Relaxed surfaces of SrCu4Si3 (P4/mmm)

Miller indices refer to the conventional cell with roughly a = 4.1 Å, c = 7.5 Å. A slab's termination, or an adsorbate's site, needn't be the most stable one. Unless it was free, the lattice is the bulk crystal's, which may come from another functional.

A (101) slab (24 Cu, 18 Si and 6 Sr atoms), relaxed in r2SCAN:
48
Lattice="8.199 0 0 0 8.5956 0 0 0 26.2097" pbc="T T F"
Sr 0 0.392 7.708
Cu 0 5.666 8.54
Cu 4.1 5.598 8.616
Si 2.079 6.763 8.675
Si 6.12 6.763 8.675
Si 0 3.435 9.509
Cu 2.047 2.274 9.564
Cu 6.152 2.274 9.564
Si 4.1 3.453 9.721
Cu 2.034 4.666 9.752
Cu 6.165 4.666 9.752
Si 2.086 0.067 10.071
Si 6.113 0.067 10.071
Cu 0 1.218 10.682
Cu 4.1 1.234 10.679
Sr 0 6.642 11.284
Sr 4.1 6.661 11.314
Cu 0 3.481 11.919
Cu 4.1 3.436 12.102
Cu 2.037 0.223 12.49
Cu 6.162 0.223 12.49
Si 2.047 4.605 12.487
Si 6.152 4.605 12.487
Si 4.1 1.311 13.128
Si 0 1.419 13.082
Cu 2.063 2.507 13.719
Cu 6.136 2.507 13.719
Si 2.053 6.721 13.722
Si 6.146 6.721 13.722
Cu 0 7.89 14.108
Cu 4.1 7.845 14.291
Sr 0 4.664 14.896
Sr 4.1 4.683 14.925
Cu 0 1.496 15.531
Cu 4.1 1.511 15.528
Si 2.013 2.663 16.139
Si 6.186 2.663 16.139
Cu 2.066 6.66 16.458
Cu 6.133 6.66 16.458
Si 0 7.872 16.489
Cu 2.052 0.456 16.645
Cu 6.147 0.456 16.645
Si 4.1 7.89 16.701
Si 2.02 4.562 17.535
Si 6.179 4.562 17.535
Cu 0 5.727 17.593
Cu 4.1 5.66 17.67
Sr 4.1 2.338 18.501

A (101) slab (12 Cu, 9 Si and 3 Sr atoms), relaxed in r2SCAN with the first 10 atoms held:
24
Lattice="4.0995 0 0 0 8.5956 0 0 0 25.595" pbc="T T F"
Cu 0 1.21 10.689
Sr 0 6.64 11.303
Cu 0 3.475 11.918
Cu 2.05 0.232 12.49
Si 2.05 4.589 12.522
Si 0 1.365 13.105
Cu 2.05 2.498 13.72
Si 2.05 6.736 13.687
Cu 0 7.85 14.292
Sr 0 4.685 14.906
Sr 0 0.326 7.729
Cu 0 5.597 8.592
Si 2.05 6.731 8.615
Cu 2.05 2.219 9.438
Si 0 3.391 9.527
Cu 2.05 4.62 9.774
Si 2.05 0.04 10.094
Cu 0 1.542 15.563
Si 2.05 2.699 16.16
Cu 2.05 6.742 16.307
Si 0 7.956 16.629
Cu 2.05 0.52 16.722
Si 2.05 4.657 17.434
Cu 0 5.781 17.6

A (102) slab (16 Cu, 12 Si and 4 Sr atoms), relaxed in r2SCAN:
32
Lattice="4.0995 0 0 0 11.1491 0 0 0 25.6296" pbc="T T F"
Si 2.05 10.486 8.205
Sr 0 8.118 8.272
Cu 0 4.726 8.49
Si 0 2.386 8.922
Si 2.05 5.843 8.911
Cu 0 0.017 9.086
Cu 2.05 3.562 9.419
Cu 2.05 1.175 9.79
Cu 2.05 9.79 10.494
Si 2.05 7.435 10.776
Cu 0 1.771 11.252
Sr 0 5.107 11.362
Si 0 10.567 11.492
Cu 0 8.231 11.782
Si 2.05 2.753 11.866
Cu 2.05 0.368 12.47
Cu 2.05 6.856 13.16
Si 2.05 4.472 13.763
Cu 0 10.142 13.848
Si 0 7.806 14.138
Sr 0 2.117 14.268
Cu 0 5.453 14.378
Si 2.05 10.938 14.854
Cu 2.05 8.583 15.136
Cu 2.05 6.049 15.839
Cu 2.05 3.663 16.21
Cu 0 7.207 16.544
Si 2.05 1.381 16.719
Si 0 4.838 16.708
Cu 0 2.499 17.14
Si 2.05 7.887 17.425
Sr 0 10.255 17.358

A (103) slab (20 Cu, 15 Si and 5 Sr atoms), relaxed in r2SCAN with the first 13 atoms held:
40
Lattice="4.0995 0 0 0 14.4337 0 0 0 26.1934" pbc="T T F"
Sr 0 3.954 12.024
Si 2.05 6.34 11.992
Cu 2.05 8.75 11.998
Cu 2.05 13.593 12.049
Si 2.05 1.569 12.056
Cu 0 7.004 13.071
Si 0 9.425 13.097
Cu 0 11.846 13.122
Si 2.05 2.847 14.137
Cu 2.05 5.257 14.144
Sr 0 0.461 14.17
Cu 2.05 10.099 14.195
Si 2.05 12.509 14.202
Si 0 1.696 8.948
Cu 0 13.678 8.93
Cu 0 4.082 9.142
Si 2.05 12.343 9.347
Cu 2.05 0.412 9.4
Sr 0 7.444 9.547
Si 2.05 9.969 9.571
Cu 2.05 2.762 9.803
Si 2.05 5.106 9.834
Cu 0 10.126 10.855
Si 0 12.666 10.958
Cu 0 0.695 11.161
Cu 2.05 11.221 11.686
Cu 0 3.657 15.053
Si 0 6.055 15.244
Cu 0 8.447 15.257
Cu 2.05 6.644 16.309
Cu 2.05 1.641 16.371
Si 2.05 8.994 16.397
Si 2.05 13.741 16.399
Sr 0 11.401 16.453
Cu 2.05 4.042 16.588
Cu 0 0.282 17.06
Si 0 2.628 17.224
Cu 0 4.98 17.537
Si 2.05 5.607 18.465
Sr 0 7.925 18.534

A (112) slab (20 Cu, 15 Si and 5 Sr atoms), relaxed in r2SCAN:
40
Lattice="5.7976 0 0 0 9.5231 0 0 0 26.0859" pbc="T T F"
Si 0 3.228 7.612
Sr 2.899 4.311 8.136
Cu 1.244 1.37 8.32
Cu 4.554 1.37 8.32
Si 0 8.942 8.692
Si 0 5.044 9.081
Cu 1.215 7.012 9.204
Cu 4.582 7.012 9.204
Si 2.899 1.575 9.938
Cu 1.583 9.169 10.402
Cu 4.215 9.169 10.402
Sr 0 2.481 10.824
Si 2.899 7.193 10.79
Cu 1.411 5.298 11.08
Cu 4.386 5.298 11.08
Si 2.899 3.468 11.416
Si 0 9.219 12.257
Cu 1.481 7.334 12.726
Cu 4.316 7.334 12.726
Sr 2.899 0.699 13.043
Si 0 5.461 13.043
Cu 1.481 3.588 13.36
Cu 4.316 3.588 13.36
Si 0 1.703 13.828
Si 2.899 7.453 14.67
Cu 1.411 5.624 15.006
Cu 4.386 5.624 15.006
Si 2.899 3.729 15.296
Sr 0 8.441 15.262
Cu 1.583 1.753 15.684
Cu 4.215 1.753 15.684
Si 2.899 9.347 16.148
Cu 1.215 3.909 16.882
Cu 4.582 3.909 16.882
Si 0 5.877 17.004
Si 0 1.98 17.394
Cu 1.244 0.029 17.766
Cu 4.554 0.029 17.766
Sr 2.899 6.611 17.95
Si 0 7.694 18.474

A (210) slab (24 Cu, 18 Si and 6 Sr atoms), relaxed in r2SCAN:
48
Lattice="7.555 0 0 0 9.1668 0 0 0 26.4002" pbc="T T F"
Si 3.82 8.199 8.124
Sr 0.033 1.723 8.434
Si 3.758 1.54 8.525
Cu 3.694 3.957 8.757
Cu 4.984 6.211 8.825
Cu 2.565 6.295 8.869
Si 1.266 4.484 9.417
Si 6.356 4.467 9.374
Cu 2.501 0.003 9.85
Cu 5.031 0.077 9.883
Cu 5.109 2.636 10.347
Sr 7.531 7.282 10.327
Cu 2.462 2.579 10.397
Si 3.824 7.32 10.644
Si 1.161 0.892 11.441
Cu 5.097 5.401 11.373
Cu 2.489 5.472 11.437
Si 6.397 0.932 11.451
Si 3.781 3.584 12.192
Sr 0.01 3.688 12.187
Cu 2.473 8.266 12.375
Cu 5.093 8.308 12.388
Cu 2.483 1.831 13.184
Cu 5.072 1.836 13.217
Si 1.194 6.42 13.217
Si 6.361 6.414 13.184
Cu 2.462 4.525 14.012
Cu 5.082 4.567 14.025
Si 3.774 0.083 14.209
Sr 7.544 9.146 14.213
Si 1.158 2.735 14.949
Si 6.394 2.775 14.959
Cu 2.458 7.432 15.027
Cu 5.066 7.361 14.963
Si 3.731 5.514 15.757
Cu 5.093 1.088 16.003
Cu 2.446 1.03 16.054
Sr 0.024 5.552 16.073
Cu 2.524 3.59 16.517
Cu 5.054 3.663 16.55
Si 6.289 8.349 16.984
Si 1.199 8.367 17.027
Cu 4.99 6.538 17.532
Cu 2.571 6.622 17.575
Cu 3.861 8.877 17.643
Si 3.797 2.127 17.875
Sr 7.522 1.944 17.966
Si 3.735 4.635 18.276
